Relaxed surfaces of Ag3VO4 (Pmn21)

Miller indices refer to the conventional cell with roughly a = 6.7 Å, b = 6.2 Å, c = 5.6 Å. A slab's termination, or an adsorbate's site, needn't be the most stable one. Unless it was free, the lattice is the bulk crystal's, which may come from another functional.

A (110) slab (18 Ag, 24 O and 6 V atoms), relaxed in r2SCAN:
48
Lattice="5.5875 0 0 0 9.287 0 0 0 27.8759" pbc="T T F"
O 0.603 9.155 7.526
Ag 2.609 8.331 7.797
O 3.553 6.402 8.18
Ag 0.098 7.069 8.38
O 0.581 2.487 8.522
O 3.849 0.848 8.657
V 5.575 0.9 8.731
Ag 2.737 2.709 9.183
V 3.028 5.997 9.767
O 1.318 5.936 9.869
O 3.667 4.449 10.207
O 0.506 0.318 10.31
Ag 0.319 3.798 10.297
Ag 2.803 0.023 10.707
O 3.639 7.178 10.879
Ag 0.28 7.803 11.535
Ag 2.763 3.445 12.077
Ag 5.537 1.579 12.152
O 3.26 1.264 12.592
O 0.496 3.843 12.57
Ag 2.702 6.889 12.925
O 0.421 6.561 13.339
O 3.752 4.907 13.714
V 5.463 4.956 13.714
V 2.67 0.823 14.162
O 0.958 0.873 14.162
O 3.215 8.506 14.537
Ag 5.496 8.177 14.951
O 3.29 1.936 15.306
O 0.466 4.516 15.284
Ag 2.744 4.201 15.724
Ag 5.557 2.334 15.799
Ag 3.074 7.263 16.341
O 0.846 7.888 16.997
Ag 0.009 5.756 17.169
Ag 3.112 1.982 17.579
O 3.3 5.461 17.566
O 0.873 1.331 17.669
O 4.111 9.131 18.007
V 0.234 9.069 18.109
Ag 5.531 3.071 18.693
V 2.781 4.88 19.145
O 1.055 4.931 19.219
O 3.375 3.292 19.353
Ag 2.892 7.998 19.496
O 0.759 8.665 19.696
Ag 5.403 6.736 20.079
O 3.397 5.912 20.35
